Relaxed structures from a DFT study of these cases:
- tricarbonyl(trimethylenemethane)ruthenium adsorbed on a full inhibitor layer of butanal (bound by butanal → C4H7O* + ½ H2; 3.8 per nm²) on bare Ru(0001)
- the reaction Ru(tmm)(CO)3 → C7H5O3Ru* + H* (by C-H scission; Ru(tmm)(CO)3 = tricarbonyl(trimethylenemethane)ruthenium) at a full inhibitor layer of butanal (bound by butanal → C4H7O* + ½ H2; 3.8 per nm²) on bare Ru(0001)
- the reaction Ru(tmm)(CO)3 → Ru(tmm)(CO)2* + CO* (Ru(tmm)(CO)3 = tricarbonyl(trimethylenemethane)ruthenium) at a full inhibitor layer of butanal (bound by butanal → C4H7O* + ½ H2; 3.8 per nm²) on bare Ru(0001)
- the reaction [C4H7O]* + Ru(tmm)(CO)3 → [C4H7O]Ru(tmm)(CO)2* + CO (Ru(tmm)(CO)3 = tricarbonyl(trimethylenemethane)ruthenium) at a full inhibitor layer of butanal (bound by butanal → C4H7O* + ½ H2; 3.8 per nm²) on bare Ru(0001)
- tricarbonyl(trimethylenemethane)ruthenium adsorbed on a full inhibitor layer of butanal (bound by butanal → C4H7O* + ½ H2; 3.8 per nm²), less one molecule per cell, on bare Ru(0001)
- the reaction [C4H7O]* + Ru(tmm)(CO)3 → [C4H7O]Ru(tmm)(CO)2* + CO (Ru(tmm)(CO)3 = tricarbonyl(trimethylenemethane)ruthenium) at a full inhibitor layer of butanal (bound by butanal → C4H7O* + ½ H2; 3.8 per nm²), less one molecule per cell, on bare Ru(0001)
- the reaction Ru(tmm)(CO)3 → C7H5O3Ru* + H* (by C-H scission; Ru(tmm)(CO)3 = tricarbonyl(trimethylenemethane)ruthenium) at a full inhibitor layer of butanal (bound by butanal → C4H7O* + ½ H2; 3.8 per nm²), less one molecule per cell, on bare Ru(0001)
- the reaction Ru(tmm)(CO)3 → Ru(tmm)(CO)2* + CO* (Ru(tmm)(CO)3 = tricarbonyl(trimethylenemethane)ruthenium) at a full inhibitor layer of butanal (bound by butanal → C4H7O* + ½ H2; 3.8 per nm²), less one molecule per cell, on bare Ru(0001)

They can include metastable forms and reference structures, such as a clean host or a free molecule. Learned potentials proposed many of the starting structures, and made any amorphous part.

A slab (C31H48O9Ru101), relaxed in r2SCAN+rVV10 with the first 50 atoms held:
189
Lattice="13.485 0 0 -6.7425 11.6784 0 0 0 30" pbc="T T F"
Ru 0 1.557 6
Ru 2.697 1.557 6
Ru 5.394 1.557 6
Ru 8.091 1.557 6
Ru 10.788 1.557 6
Ru -1.349 3.893 6
Ru 1.348 3.893 6
Ru 4.045 3.893 6
Ru 6.742 3.893 6
Ru 9.439 3.893 6
Ru -2.697 6.229 6
Ru 0 6.229 6
Ru 2.697 6.229 6
Ru 5.394 6.229 6
Ru 8.091 6.229 6
Ru -4.046 8.564 6
Ru -1.349 8.564 6
Ru 1.348 8.564 6
Ru 4.045 8.564 6
Ru 6.742 8.564 6
Ru -5.394 10.9 6
Ru -2.697 10.9 6
Ru 0 10.9 6
Ru 2.697 10.9 6
Ru 5.394 10.9 6
Ru 1.348 0.779 8.126
Ru 4.045 0.779 8.126
Ru 6.742 0.779 8.126
Ru 9.439 0.779 8.126
Ru 12.136 0.779 8.126
Ru 0 3.114 8.126
Ru 2.697 3.114 8.126
Ru 5.394 3.114 8.126
Ru 8.091 3.114 8.126
Ru 10.788 3.114 8.126
Ru -1.349 5.45 8.126
Ru 1.348 5.45 8.126
Ru 4.045 5.45 8.126
Ru 6.742 5.45 8.126
Ru 9.439 5.45 8.126
Ru -2.697 7.786 8.126
Ru 0 7.786 8.126
Ru 2.697 7.786 8.126
Ru 5.394 7.786 8.126
Ru 8.091 7.786 8.126
Ru -4.046 10.121 8.126
Ru -1.349 10.121 8.126
Ru 1.348 10.121 8.126
Ru 4.045 10.121 8.126
Ru 6.742 10.121 8.126
Ru 5.397 1.55 10.249
Ru 2.686 1.557 10.233
Ru 8.085 1.559 10.242
Ru 10.801 1.553 10.223
Ru 9.438 3.878 10.244
Ru 5.395 6.215 10.244
Ru 8.07 6.237 10.236
Ru -1.349 8.558 10.236
Ru 4.041 8.564 10.245
Ru -2.69 10.882 10.233
Ru -0.014 10.907 10.246
Ru 2.692 10.891 10.23
Ru 5.387 10.898 10.244
Ru -0.003 1.56 10.268
Ru -1.348 3.882 10.271
Ru 1.347 3.889 10.26
Ru 4.043 3.883 10.253
Ru 6.73 3.891 10.297
Ru -2.7 6.237 10.26
Ru 0.004 6.217 10.256
Ru 2.683 6.232 10.263
Ru -4.055 8.557 10.275
Ru 1.344 8.554 10.256
Ru 6.745 8.551 10.251
Ru -5.409 10.895 10.265
Ru 4.001 0.73 12.326
Ru 9.398 0.735 12.342
Ru 1.352 0.769 12.298
Ru 6.77 0.785 12.296
Ru 12.148 0.784 12.274
Ru 2.76 3.113 12.297
Ru 5.328 3.099 12.329
Ru 8.143 3.108 12.291
Ru 10.726 3.113 12.317
Ru -1.375 5.44 12.272
Ru 1.319 5.433 12.336
Ru 4.038 5.446 12.275
Ru 9.432 5.452 12.276
Ru 0.016 7.768 12.306
Ru 2.706 7.8 12.313
Ru 8.1 7.769 12.342
Ru -4.068 10.11 12.284
Ru -1.315 10.117 12.303
Ru 1.356 10.119 12.262
Ru 6.67 10.137 12.324
Ru 4.096 10.158 12.278
Ru -0.038 3.09 12.394
Ru 6.717 5.416 12.39
Ru -2.667 7.761 12.368
Ru 5.312 7.758 12.374
O 3.919 2.791 14.143
O 9.431 2.873 14.122
H 3.162 8.493 14.136
O 5.237 9.982 14.095
C 2.85 0.583 14.226
H 1.871 1.136 14.237
H 8.978 5.495 14.241
C 8.004 6.09 14.201
H -0.247 7.985 14.198
C -1.285 8.525 14.173
C 8.385 0.648 14.285
H 7.383 1.151 14.317
O 8.104 7.399 14.349
C 4.081 7.837 14.278
O -1.238 9.823 14.335
H -4.044 10.037 14.271
C 3.986 1.455 14.368
C 9.503 1.542 14.362
C 0.817 3.878 14.449
O 1.023 5.181 14.355
C 5.251 8.657 14.386
H 1.252 10.193 14.525
C -0.446 3.247 14.58
C 6.816 5.386 14.574
H -1.165 5.917 14.58
C -2.367 7.679 14.564
H 1.696 3.283 14.715
H -1.306 3.902 14.699
H 12.411 1.174 14.823
H 7.255 3.28 14.81
H 3.551 5.776 14.792
H 6.082 6.092 14.937
H 4.816 1.125 14.997
H 10.359 1.22 14.955
H -3.209 8.18 15.035
H 6.079 8.335 15.019
C -3.948 10.935 14.951
C 1.695 11.043 15.086
H -2.813 5.652 15.161
C -1.981 6.359 15.178
C 3.792 6.731 15.284
H 2.744 10.776 15.257
C -0.553 1.97 15.381
C 6.813 4.102 15.372
H -2.987 10.748 15.434
H -6.069 10.906 15.391
H 5.765 3.83 15.537
H 0.448 1.574 15.571
H 1.723 7.296 15.565
H 4.666 6.56 15.917
C -5.116 10.808 15.918
C 2.618 7.139 16.171
H -0.122 11.379 16.21
H 3.215 3.912 16.354
H -5.101 9.83 16.401
C 0.931 11.162 16.401
H 8.627 4.403 16.514
H 11.216 2.609 16.554
C -1.462 6.507 16.609
H -0.59 7.165 16.64
C -1.265 2.206 16.712
C 7.56 4.253 16.698
H 2.851 8.063 16.709
H -5.062 11.579 16.692
H 2.391 6.36 16.902
H 8.091 0.288 17.013
H -1.165 5.537 17.016
H 0.981 10.232 16.97
C 2.603 3.476 17.136
H 1.54 3.673 17.072
H 5.116 2.592 17.198
H 12.132 1.279 17.283
H -0.718 2.931 17.321
H 7.452 3.358 17.318
H 7.194 5.108 17.27
H -2.231 6.929 17.259
C 3.047 2.268 17.762
C 4.461 2.173 17.951
H 4.858 1.344 18.526
O 5.17 6.145 18.552
H 1.182 1.983 18.835
C 4.533 5.229 18.813
C 2.255 1.835 18.871
Ru 3.416 3.729 19.198
H 2.601 0.998 19.465
C 1.952 4.756 19.87
O 1.042 5.35 20.228
C 4.199 3.262 20.884
O 4.672 2.951 21.877

A slab (C31H48O9Ru101), relaxed in r2SCAN+rVV10 with the first 50 atoms held:
189
Lattice="13.485 0 0 -6.7425 11.6784 0 0 0 30" pbc="T T F"
Ru 0 1.557 6
Ru 2.697 1.557 6
Ru 5.394 1.557 6
Ru 8.091 1.557 6
Ru 10.788 1.557 6
Ru -1.349 3.893 6
Ru 1.348 3.893 6
Ru 4.045 3.893 6
Ru 6.742 3.893 6
Ru 9.439 3.893 6
Ru -2.697 6.229 6
Ru 0 6.229 6
Ru 2.697 6.229 6
Ru 5.394 6.229 6
Ru 8.091 6.229 6
Ru -4.046 8.564 6
Ru -1.349 8.564 6
Ru 1.348 8.564 6
Ru 4.045 8.564 6
Ru 6.742 8.564 6
Ru -5.394 10.9 6
Ru -2.697 10.9 6
Ru 0 10.9 6
Ru 2.697 10.9 6
Ru 5.394 10.9 6
Ru 1.348 0.779 8.126
Ru 4.045 0.779 8.126
Ru 6.742 0.779 8.126
Ru 9.439 0.779 8.126
Ru 12.136 0.779 8.126
Ru 0 3.114 8.126
Ru 2.697 3.114 8.126
Ru 5.394 3.114 8.126
Ru 8.091 3.114 8.126
Ru 10.788 3.114 8.126
Ru -1.349 5.45 8.126
Ru 1.348 5.45 8.126
Ru 4.045 5.45 8.126
Ru 6.742 5.45 8.126
Ru 9.439 5.45 8.126
Ru -2.697 7.786 8.126
Ru 0 7.786 8.126
Ru 2.697 7.786 8.126
Ru 5.394 7.786 8.126
Ru 8.091 7.786 8.126
Ru -4.046 10.121 8.126
Ru -1.349 10.121 8.126
Ru 1.348 10.121 8.126
Ru 4.045 10.121 8.126
Ru 6.742 10.121 8.126
Ru 5.397 1.55 10.248
Ru 2.686 1.557 10.232
Ru 8.085 1.56 10.242
Ru 10.8 1.553 10.221
Ru 9.439 3.879 10.246
Ru 5.395 6.215 10.244
Ru 8.071 6.236 10.237
Ru -1.349 8.557 10.236
Ru 4.042 8.564 10.245
Ru -2.691 10.881 10.232
Ru -0.014 10.907 10.246
Ru 2.69 10.891 10.229
Ru 5.388 10.899 10.243
Ru -0.004 1.562 10.267
Ru -1.346 3.882 10.27
Ru 1.347 3.891 10.261
Ru 4.043 3.884 10.251
Ru 6.731 3.891 10.298
Ru -2.7 6.236 10.262
Ru 0.004 6.217 10.258
Ru 2.682 6.231 10.265
Ru 6.746 8.55 10.251
Ru -4.054 8.556 10.276
Ru 1.343 8.554 10.256
Ru -5.409 10.894 10.262
Ru 4 0.729 12.322
Ru 9.395 0.733 12.338
Ru 1.351 0.77 12.296
Ru 6.77 0.786 12.297
Ru 12.148 0.788 12.273
Ru 2.76 3.113 12.297
Ru 5.328 3.1 12.327
Ru 8.144 3.11 12.293
Ru 10.727 3.112 12.316
Ru -1.374 5.438 12.273
Ru 1.32 5.433 12.342
Ru 4.039 5.447 12.274
Ru 9.432 5.453 12.277
Ru 0.015 7.767 12.308
Ru 2.705 7.802 12.312
Ru 8.097 7.767 12.343
Ru -4.07 10.111 12.284
Ru -1.317 10.116 12.303
Ru 1.353 10.12 12.262
Ru 6.669 10.137 12.322
Ru 4.096 10.162 12.273
Ru -0.028 3.094 12.394
Ru 6.719 5.415 12.389
Ru -2.669 7.758 12.371
Ru 5.31 7.761 12.376
O 3.905 2.785 14.134
O 9.46 2.861 14.12
H 3.17 8.539 14.115
O 5.252 10.003 14.085
C 2.838 0.577 14.216
H 1.859 1.134 14.23
C 7.963 6.113 14.236
H -0.262 7.982 14.206
C -1.297 8.523 14.179
C 8.382 0.653 14.284
H 7.392 1.178 14.32
H 8.929 5.516 14.285
C 4.077 7.871 14.276
O -1.251 9.822 14.334
H -4.087 10.033 14.272
C 3.974 1.448 14.358
C 9.516 1.527 14.353
O 1.031 5.188 14.371
O 8.07 7.422 14.356
C 5.254 8.679 14.381
C 0.826 3.891 14.496
H 1.228 10.201 14.525
C -0.439 3.262 14.585
C 6.773 5.4 14.579
H -1.157 5.936 14.63
C -2.382 7.679 14.569
H -1.299 3.919 14.68
H 12.425 1.181 14.77
H 1.702 3.3 14.792
H 3.529 5.829 14.843
H 10.37 1.188 14.938
H 6 6.083 14.905
C -3.962 10.931 14.946
H 4.807 1.117 14.983
H 7.593 3.469 15.03
H -3.227 8.184 15.029
H 6.078 8.353 15.019
C 1.68 11.048 15.085
H -2.82 5.644 15.15
C -2 6.364 15.197
H 5.852 3.604 15.262
C 3.761 6.799 15.308
H 2.727 10.772 15.255
C -0.577 1.975 15.366
C 6.804 4.129 15.389
H -2.995 10.733 15.413
H -6.076 10.923 15.42
H 1.684 7.365 15.504
H 0.416 1.585 15.603
C -5.116 10.827 15.934
H 4.617 6.65 15.972
C 2.563 7.25 16.141
H -0.133 11.392 16.211
H -5.099 9.857 16.434
C 0.92 11.175 16.401
H 11.134 2.607 16.452
H 3.36 4.14 16.482
C -1.542 6.523 16.647
H 2.778 8.204 16.631
C 12.124 2.19 16.658
H -0.675 7.186 16.711
H -5.047 11.612 16.693
H 4.148 2.548 16.93
C 7.042 4.434 16.87
H 2.325 6.519 16.913
H 8.082 0.303 17.009
H 7.999 4.943 17.012
H 0.969 10.248 16.975
H -1.263 5.556 17.072
H 11.997 1.252 17.204
C 3.412 3.305 17.17
H -0.836 2.894 17.306
H 6.257 5.08 17.275
H -2.34 6.949 17.262
H 7.057 3.515 17.461
H 1.28 4.851 17.641
C 2.239 2.921 17.892
C 1.402 4.005 18.306
H 3.154 1.114 18.671
C 2.437 1.901 18.874
H 0.57 3.797 18.968
O 4.336 6.764 18.961
C 3.975 5.688 19.115
Ru 3.394 3.88 19.333
H 1.618 1.643 19.534
C 5.112 3.177 19.785
O 6.13 2.715 20.032
C 2.742 4.066 21.125
O 2.319 4.158 22.183

A slab (C31H48O9Ru101), relaxed in r2SCAN+rVV10 with the first 50 atoms held:
189
Lattice="13.485 0 0 -6.7425 11.6784 0 0 0 30" pbc="T T F"
Ru 0 1.557 6
Ru 2.697 1.557 6
Ru 5.394 1.557 6
Ru 8.091 1.557 6
Ru 10.788 1.557 6
Ru -1.349 3.893 6
Ru 1.348 3.893 6
Ru 4.045 3.893 6
Ru 6.742 3.893 6
Ru 9.439 3.893 6
Ru -2.697 6.229 6
Ru 0 6.229 6
Ru 2.697 6.229 6
Ru 5.394 6.229 6
Ru 8.091 6.229 6
Ru -4.046 8.564 6
Ru -1.349 8.564 6
Ru 1.348 8.564 6
Ru 4.045 8.564 6
Ru 6.742 8.564 6
Ru -5.394 10.9 6
Ru -2.697 10.9 6
Ru 0 10.9 6
Ru 2.697 10.9 6
Ru 5.394 10.9 6
Ru 1.348 0.779 8.126
Ru 4.045 0.779 8.126
Ru 6.742 0.779 8.126
Ru 9.439 0.779 8.126
Ru 12.136 0.779 8.126
Ru 0 3.114 8.126
Ru 2.697 3.114 8.126
Ru 5.394 3.114 8.126
Ru 8.091 3.114 8.126
Ru 10.788 3.114 8.126
Ru -1.349 5.45 8.126
Ru 1.348 5.45 8.126
Ru 4.045 5.45 8.126
Ru 6.742 5.45 8.126
Ru 9.439 5.45 8.126
Ru -2.697 7.786 8.126
Ru 0 7.786 8.126
Ru 2.697 7.786 8.126
Ru 5.394 7.786 8.126
Ru 8.091 7.786 8.126
Ru -4.046 10.121 8.126
Ru -1.349 10.121 8.126
Ru 1.348 10.121 8.126
Ru 4.045 10.121 8.126
Ru 6.742 10.121 8.126
Ru 8.083 1.573 10.22
Ru 10.81 1.564 10.222
Ru 4.043 3.881 10.233
Ru -0.003 6.224 10.224
Ru 2.687 6.226 10.222
Ru -1.364 8.568 10.228
Ru 1.345 8.563 10.246
Ru -5.39 10.882 10.247
Ru -2.7 10.9 10.237
Ru -0.013 10.913 10.247
Ru 2.704 10.879 10.219
Ru 5.386 10.901 10.224
Ru -0.008 1.56 10.256
Ru 2.711 1.559 10.258
Ru 5.394 1.558 10.278
Ru -1.348 3.882 10.264
Ru 1.37 3.883 10.257
Ru 6.722 3.896 10.299
Ru 9.435 3.886 10.262
Ru -2.715 6.235 10.263
Ru 5.381 6.193 10.257
Ru 8.068 6.234 10.283
Ru -4.04 8.552 10.275
Ru 4.044 8.561 10.258
Ru 6.762 8.558 10.255
Ru 9.409 0.739 12.269
Ru 12.14 0.746 12.276
Ru 1.352 0.753 12.283
Ru 6.77 0.778 12.28
Ru 2.742 3.09 12.317
Ru 8.167 3.137 12.328
Ru 10.737 3.127 12.312
Ru -1.318 5.446 12.275
Ru 9.414 5.465 12.284
Ru -0.028 7.813 12.261
Ru 5.409 7.786 12.277
Ru 2.673 7.879 12.29
Ru -4.051 10.123 12.278
Ru -1.33 10.129 12.295
Ru 1.366 10.13 12.267
Ru 4.087 10.124 12.286
Ru 6.685 10.142 12.272
Ru 3.97 0.791 12.434
Ru -0.05 3.074 12.391
Ru 1.236 5.446 12.374
Ru 4.014 5.429 12.442
Ru 6.769 5.428 12.393
Ru -2.686 7.756 12.389
Ru 8.095 7.812 12.38
Ru 5.488 3.075 12.482
C 2.588 6.309 13.58
C 5.243 6.041 13.938
O 5.407 10.655 13.958
O 9.387 2.748 14.127
O -0.038 5.414 14.066
C 2.623 0.459 14.205
C 8.458 0.461 14.209
H 1.536 0.83 14.171
C -1.331 8.459 14.199
H 7.439 0.891 14.284
C 9.517 1.42 14.331
H -0.339 7.892 14.252
O 7.961 8.178 14.348
O -1.245 9.775 14.3
H 1.327 9.97 14.319
C 3.506 1.567 14.418
O 3.019 2.846 14.373
C 0.234 4.139 14.414
O 5.371 7.208 14.363
C 6.097 3.025 14.457
O 2.459 7.155 14.471
C -0.746 3.147 14.557
H -1.784 3.489 14.557
C -2.495 7.742 14.603
Ru 4.617 4.321 14.819
H -4.508 10.085 14.802
H 10.42 1.125 14.868
H 1.214 3.984 14.864
H -1.915 5.676 14.916
C 1.806 10.803 14.905
H -3.27 8.416 14.955
H 2.846 10.496 15.032
H 12.679 1.061 15.127
H 4.341 1.404 15.097
H 7.991 6.281 15.14
O 6.856 2.522 15.214
H 6.205 9.229 15.208
C 5.566 10.107 15.197
C -4 10.983 15.179
H -2.943 10.734 15.282
C -2.409 6.484 15.44
C 8.028 7.351 15.375
C -0.453 2.02 15.512
H 0.631 1.927 15.621
H -3.42 6.143 15.654
H 0.015 11.077 16.087
C 1.064 10.82 16.24
H 3.624 6.503 16.316
C 5.016 10.581 16.318
H 4.382 11.463 16.298
C 5.866 5.118 16.431
C 3.501 5.437 16.441
H 6.037 6.182 16.355
H -5.686 11.399 16.504
C -4.595 11.356 16.541
H 6.735 4.495 16.606
H 2.489 5.072 16.577
H -0.606 6.952 16.552
C -1.665 6.762 16.748
C 8.159 7.765 16.652
H 1.112 9.844 16.724
H 11.321 2.39 16.805
C 4.443 3.258 16.829
H 8.181 8.834 16.84
H 2.52 0.652 16.869
C -1.076 2.296 16.879
H 3.45 2.833 16.924
C 4.594 4.659 16.895
H 1.512 11.566 16.901
H 5.291 2.614 17.021
H -0.694 3.231 17.297
H -2.076 7.639 17.256
H -4.309 10.623 17.298
H -1.737 5.91 17.429
H 8.311 5.812 17.482
H 3.412 8.684 17.531
H 5.9 9.065 17.498
H -0.851 1.489 17.58
C 5.205 9.897 17.633
C 8.347 6.852 17.818
H 9.356 6.993 18.229
C 3.89 9.384 18.22
H 3.19 10.204 18.396
H 5.671 10.585 18.351
H 6.319 6.892 18.619
C 7.343 7.077 18.951
H 4.056 8.873 19.171
H 7.394 8.107 19.311
H 7.55 6.417 19.796

A slab (C31H48O9Ru101), relaxed in r2SCAN+rVV10 with the first 50 atoms held:
189
Lattice="13.485 0 0 -6.7425 11.6784 0 0 0 30" pbc="T T F"
Ru 0 1.557 6
Ru 2.697 1.557 6
Ru 5.394 1.557 6
Ru 8.091 1.557 6
Ru 10.788 1.557 6
Ru -1.349 3.893 6
Ru 1.348 3.893 6
Ru 4.045 3.893 6
Ru 6.742 3.893 6
Ru 9.439 3.893 6
Ru -2.697 6.229 6
Ru 0 6.229 6
Ru 2.697 6.229 6
Ru 5.394 6.229 6
Ru 8.091 6.229 6
Ru -4.046 8.564 6
Ru -1.349 8.564 6
Ru 1.348 8.564 6
Ru 4.045 8.564 6
Ru 6.742 8.564 6
Ru -5.394 10.9 6
Ru -2.697 10.9 6
Ru 0 10.9 6
Ru 2.697 10.9 6
Ru 5.394 10.9 6
Ru 1.348 0.779 8.126
Ru 4.045 0.779 8.126
Ru 6.742 0.779 8.126
Ru 9.439 0.779 8.126
Ru 12.136 0.779 8.126
Ru 0 3.114 8.126
Ru 2.697 3.114 8.126
Ru 5.394 3.114 8.126
Ru 8.091 3.114 8.126
Ru 10.788 3.114 8.126
Ru -1.349 5.45 8.126
Ru 1.348 5.45 8.126
Ru 4.045 5.45 8.126
Ru 6.742 5.45 8.126
Ru 9.439 5.45 8.126
Ru -2.697 7.786 8.126
Ru 0 7.786 8.126
Ru 2.697 7.786 8.126
Ru 5.394 7.786 8.126
Ru 8.091 7.786 8.126
Ru -4.046 10.121 8.126
Ru -1.349 10.121 8.126
Ru 1.348 10.121 8.126
Ru 4.045 10.121 8.126
Ru 6.742 10.121 8.126
Ru 2.687 1.549 10.248
Ru 10.804 1.545 10.243
Ru 5.397 1.554 10.245
Ru 8.085 1.562 10.242
Ru 1.343 3.879 10.249
Ru 4.047 3.883 10.225
Ru 9.442 3.884 10.243
Ru -0.007 6.226 10.222
Ru 2.694 6.225 10.224
Ru 5.402 6.214 10.241
Ru 8.085 6.237 10.232
Ru -1.356 8.564 10.228
Ru -2.7 10.895 10.234
Ru -0.017 10.915 10.244
Ru 2.694 10.887 10.228
Ru 5.377 10.89 10.232
Ru -0.006 1.549 10.288
Ru -1.347 3.876 10.27
Ru 6.729 3.895 10.278
Ru -2.7 6.235 10.272
Ru -4.043 8.564 10.265
Ru 1.358 8.561 10.258
Ru 4.03 8.572 10.261
Ru 6.744 8.567 10.268
Ru -5.401 10.897 10.272
Ru 12.141 0.732 12.32
Ru 1.375 0.791 12.32
Ru 6.767 0.785 12.297
Ru 2.751 3.128 12.277
Ru 5.316 3.13 12.309
Ru 8.144 3.13 12.271
Ru 10.725 3.116 12.307
Ru -1.307 5.447 12.289
Ru 1.27 5.463 12.264
Ru 4.017 5.492 12.26
Ru 9.435 5.451 12.276
Ru -0.003 7.78 12.271
Ru 5.401 7.775 12.268
Ru 8.105 7.786 12.329
Ru -4.064 10.117 12.283
Ru -1.326 10.126 12.285
Ru 1.363 10.111 12.273
Ru 3.985 0.745 12.379
Ru 9.365 0.76 12.368
Ru -0.07 3.074 12.435
Ru 6.726 5.422 12.373
Ru 2.694 7.728 12.366
Ru -2.673 7.779 12.386
Ru 4.016 10.118 12.383
Ru 6.755 10.109 12.363
H 2.714 9.307 13.396
C 5.271 10.744 13.856
O 0.116 5.474 14.037
O 3.594 6.505 14.001
O 3.976 3.026 14.077
O 9.386 2.985 14.085
H 12.075 0.174 14.171
H 7.286 1.439 14.206
C 7.901 6.087 14.22
C -1.344 8.498 14.203
C 8.234 0.831 14.281
H 8.853 5.477 14.304
O 8.036 7.399 14.313
H -0.389 7.884 14.291
O -1.188 9.807 14.281
C 3.044 0.79 14.397
H 2.043 1.28 14.372
C 4.126 1.711 14.358
C 9.399 1.658 14.358
C 0.343 4.187 14.381
C -0.706 3.278 14.606
H -1.708 3.712 14.608
C 6.694 5.409 14.57
C -2.547 7.846 14.605
H 4.735 8.167 14.656
H 1.323 4.004 14.827
H 5.897 6.097 14.842
C 6.013 9.938 14.812
H 0.856 10.504 14.802
H 5.024 1.465 14.927
H -3.324 8.549 14.899
H 10.215 1.327 15.006
H -1.824 5.875 15.106
H -4.292 10.537 15.106
H 7.545 3.529 15.167
C 3.249 5.921 15.173
C 5.549 8.631 15.209
C 1.381 11.357 15.244
H 5.791 3.626 15.326
H -2.59 10.883 15.286
H 3.852 5.048 15.41
C -3.581 11.326 15.374
C 6.721 4.184 15.45
C -2.467 6.649 15.523
H 2.395 11.018 15.474
H 12.344 1.406 15.587
H 0.544 1.894 15.639
H 1.694 7.218 15.617
H 6.292 7.964 15.619
C -0.482 2.269 15.697
H -3.46 6.219 15.652
H -6.366 11.552 15.755
C 6.821 10.52 15.855
C 2.275 6.367 15.963
H 6.371 0.433 16.266
H 7.569 9.87 16.294
C 7.387 0.112 16.509
Ru 4.836 10.084 16.675
C 2.941 0.114 16.815
H -0.908 7.454 16.81
H 2.486 3.697 16.861
C 6.881 4.602 16.915
C -1.928 7.069 16.894
H 1.977 0.608 16.956
H 7.898 0.948 16.994
H 3.717 0.826 17.105
C -0.714 2.91 17.064
H 7.837 5.108 17.073
C 3.09 9.379 17.054
H -1.751 3.237 17.169
H -0.072 3.782 17.188
H 6.088 5.292 17.216
H 0.564 10.97 17.223
H 0.822 5.585 17.277
C 1.905 5.757 17.275
H -2.545 7.855 17.336
O 2.086 8.98 17.438
H -3.757 10.948 17.508
C 11.077 0.025 17.594
H 6.844 3.733 17.577
C 2.637 4.468 17.624
H -1.915 6.222 17.583
H 3.713 4.632 17.712
H -0.499 2.211 17.874
H 2.064 6.493 18.073
C 5.645 9.225 18.112
O 10.692 0.904 18.224
H 2.284 4.069 18.576
O 6.158 8.705 18.996
